Relaxed surfaces of LuHf3NiIr3Bi4 (R3m)

Miller indices refer to the conventional cell with roughly a = 9.0 Å, c = 11.0 Å. A slab's termination, or an adsorbate's site, needn't be the most stable one. Unless it was free, the lattice is the bulk crystal's, which may come from another functional.

A (10-11) slab (8 Bi, 6 Hf, 6 Ir, 2 Lu and 2 Ni atoms), relaxed in r2SCAN+rVV10 with the first 10 atoms held:
24
Lattice="6.3832 0 0 -0.0231 6.3832 0 0 0 27.9706" pbc="T T F"
Hf 3.153 3.164 12.324
Lu 6.304 6.327 12.336
Bi 3.112 0.009 12.402
Bi -0.002 3.112 12.402
Ni 1.563 1.569 13.967
Ir 4.682 4.699 14.003
Bi 3.059 3.07 15.474
Bi 6.358 6.381 15.505
Hf 6.291 3.153 15.557
Hf 3.13 6.303 15.557
Ir 4.772 4.79 7.885
Bi 2.937 2.947 8.815
Bi 0.212 0.213 8.905
Hf 6.179 3.329 9.316
Hf 3.307 6.191 9.316
Ir 4.683 1.648 10.752
Ir 1.631 4.689 10.752
Ir 4.689 1.578 17.067
Ir 1.561 4.695 17.067
Hf 3.107 3.119 18.582
Lu 6.345 6.368 18.674
Bi 6.228 3.233 18.962
Bi 3.21 6.239 18.962
Ni 1.664 1.67 19.866

A (10-11) slab (8 Bi, 6 Hf, 6 Ir, 2 Lu and 2 Ni atoms), relaxed in r2SCAN+rVV10 with the first 12 atoms held:
24
Lattice="6.3832 0 0 -0.0231 6.3832 0 0 0 26.4408" pbc="T T F"
Ir 4.728 1.64 10.75
Ir 1.623 4.734 10.75
Bi 3.135 0.032 12.438
Bi 0.021 3.136 12.438
Hf 3.176 3.187 12.36
Lu 6.327 6.35 12.372
Ni 1.586 1.592 14.003
Ir 4.705 4.722 14.039
Bi 0.021 0.021 15.541
Bi 3.082 3.093 15.509
Hf 6.315 3.176 15.593
Hf 3.153 6.326 15.593
Ir 4.783 4.801 7.843
Ni 1.56 1.566 7.85
Bi 3.095 3.106 8.99
Bi 0.071 0.071 9.099
Hf 6.294 3.251 9.243
Hf 3.229 6.305 9.243
Ir 4.701 1.619 17.114
Ir 1.602 4.707 17.114
Hf 3.169 3.181 18.606
Lu 6.303 6.326 18.725
Bi 6.349 3.148 18.987
Bi 3.125 6.361 18.987

A (11-20) slab (12 Bi, 9 Hf, 9 Ir, 3 Lu and 3 Ni atoms), relaxed in r2SCAN+rVV10 with the first 12 atoms held:
36
Lattice="6.3832 0 0 -0.0462 9.0108 0 0 0 26.6135" pbc="T T F"
Ir 4.751 0.017 12.142
Bi 0.021 6.774 12.148
Hf 3.199 2.25 12.182
Hf 3.176 6.756 12.24
Bi 0.044 2.269 12.273
Ir 4.728 4.523 12.28
Bi 3.159 0.079 14.472
Ni 1.609 2.289 14.472
Bi 3.105 4.415 14.472
Hf 6.338 4.532 14.472
Ir 1.623 6.707 14.472
Lu 6.327 8.997 14.472
Bi 0.141 2.261 7.355
Bi 0.194 6.775 7.462
Ir 4.66 4.515 7.821
Ir 4.781 0.005 7.868
Hf 3.258 2.258 7.851
Hf 3.255 6.748 7.85
Hf 6.33 0.018 9.884
Lu 6.3 4.498 9.876
Ni 1.603 6.79 9.94
Ir 1.649 2.204 9.954
Bi 3.061 4.577 10.019
Bi 3.047 8.927 9.985
Bi 0 2.282 16.618
Ir 4.755 4.513 16.671
Ir 4.788 0.015 16.807
Hf 3.184 2.24 16.804
Bi -0.011 6.748 16.751
Hf 3.166 6.762 16.758
Ir 1.624 2.152 18.793
Ni 1.678 6.85 18.759
Hf 0.092 9.007 18.812
Lu 0.072 4.489 18.933
Bi 3.259 4.59 19.216
Bi 3.32 8.938 19.321

A (01-12) slab (12 Bi, 9 Hf, 9 Ir, 3 Lu and 3 Ni atoms), relaxed in r2SCAN+rVV10 with the first 12 atoms held:
36
Lattice="6.3832 0 0 0 9.0435 0 0 0 26.63" pbc="T T F"
Bi 3.082 4.522 12.125
Lu 6.327 0 12.202
Ir 4.705 2.33 12.233
Hf 6.315 4.522 12.243
Ir 4.705 6.714 12.233
Bi 3.112 0 12.295
Ir 1.599 4.522 14.417
Ni 1.563 0 14.505
Bi 6.381 2.198 14.485
Hf 3.153 2.29 14.466
Hf 3.153 6.753 14.466
Bi 6.381 6.845 14.485
Bi 2.909 0 7.291
Bi 2.917 4.522 7.551
Lu 6.169 4.522 7.744
Hf 6.221 0 7.907
Ir 4.695 2.146 7.912
Ir 4.695 6.898 7.912
Ir 1.608 0 9.905
Hf 3.201 2.229 9.92
Hf 3.201 6.814 9.92
Bi 0.067 2.351 10.013
Ni 1.571 4.522 9.996
Bi 0.067 6.693 10.013
Bi 3.094 0 16.58
Ir 4.661 2.194 16.746
Bi 3.154 4.522 16.748
Ir 4.661 6.849 16.746
Hf 6.31 0 16.809
Lu 6.354 4.522 16.79
Ir 1.577 0 18.806
Hf 3.059 2.232 18.827
Ni 1.59 4.522 18.838
Hf 3.059 6.811 18.827
Bi 6.244 2.314 19.254
Bi 6.244 6.73 19.254

A (02-21) slab (12 Bi, 9 Hf, 9 Ir, 3 Lu and 3 Ni atoms), relaxed in r2SCAN+rVV10 with the first 12 atoms held:
36
Lattice="9.0109 0 0 -4.4727 7.8225 0 0 0 24.5606" pbc="T T F"
Hf 4.5 0.037 11.31
Lu 8.964 0.027 11.317
Hf 6.739 3.898 11.31
Hf 2.234 3.932 11.358
Ir 4.498 2.618 12.168
Ir -0.007 2.698 12.28
Ni -2.225 6.519 12.26
Ir 2.193 6.489 12.28
Bi 2.236 1.244 13.149
Bi -0.107 5.29 13.13
Bi 4.568 5.264 13.149
Bi 6.741 1.317 13.251
Lu -0.031 5.246 7.54
Hf 2.229 1.307 7.752
Hf 6.748 1.313 7.784
Hf 4.51 5.239 7.752
Ir 9.007 0.002 8.401
Ir 4.48 0.073 8.563
Ni 2.283 3.903 8.566
Ir 6.698 3.897 8.563
Bi 0.064 2.678 9.449
Bi 4.403 2.673 9.437
Bi 2.245 6.438 9.449
Bi -2.229 6.521 9.565
Hf -0.007 2.634 15.033
Lu 4.459 2.641 15.025
Hf 2.248 6.521 15.033
Hf -2.277 6.549 15.083
Ir 2.154 1.271 15.93
Ni 6.78 1.294 15.879
Ir -0.021 5.24 15.884
Ir 4.504 5.321 15.93
Bi 4.539 0.051 16.778
Bi 6.747 3.857 16.778
Bi 8.884 0.074 16.865
Bi 2.226 3.936 16.882

A (11-23) slab (16 Bi, 12 Hf, 12 Ir, 4 Lu and 4 Ni atoms), relaxed in r2SCAN+rVV10 with the first 20 atoms held:
48
Lattice="6.3832 0 0 0.0231 14.2939 0 0 0 28.0629" pbc="T T F"
Ni 1.563 5.021 11.891
Ir 4.705 12.108 11.852
Bi 3.089 0.006 12.645
Lu 6.304 0.036 12.557
Bi 6.381 7.113 12.566
Hf 3.153 7.207 12.577
Ir 1.599 9.34 13.234
Ir 4.682 2.237 13.321
Bi 3.059 4.351 13.909
Hf 6.291 4.314 14.021
Hf 3.153 11.442 13.984
Bi 6.381 11.524 14.031
Ir 4.682 6.397 14.703
Ni 1.563 13.604 14.742
Bi 6.358 1.402 15.416
Hf 3.13 1.495 15.428
Lu 6.304 8.618 15.407
Bi 3.089 8.589 15.495
Ir 1.576 3.629 16.084
Ir 4.682 10.819 16.171
Bi 2.81 1.657 7.903
Ir 4.631 13.809 7.858
Hf 6.109 1.354 8.599
Ir 4.63 3.454 9.173
Bi 0.128 12.619 9.546
Bi 2.909 5.822 9.579
Lu 6.157 5.739 9.731
Hf 3.257 13.13 9.783
Ir 1.576 0.803 10.428
Ir 4.669 7.925 10.652
Bi 2.968 10.074 10.805
Hf 3.154 2.891 11.109
Bi 0.015 2.993 11.232
Hf 6.224 10.008 11.247
Bi 3.082 12.923 16.693
Hf 3.106 5.718 16.78
Hf 6.295 12.876 16.908
Bi 6.302 5.844 17.079
Ir 4.626 0.699 17.505
Ni 1.585 7.947 17.452
Hf 3.07 10.096 18.146
Lu 6.282 2.852 18.226
Bi 3.138 3.055 18.478
Bi 6.225 9.857 18.509
Ir 1.541 12.174 18.784
Hf 2.984 0.024 19.438
Ni 1.459 1.765 20.046
Bi 6.102 14.143 19.974
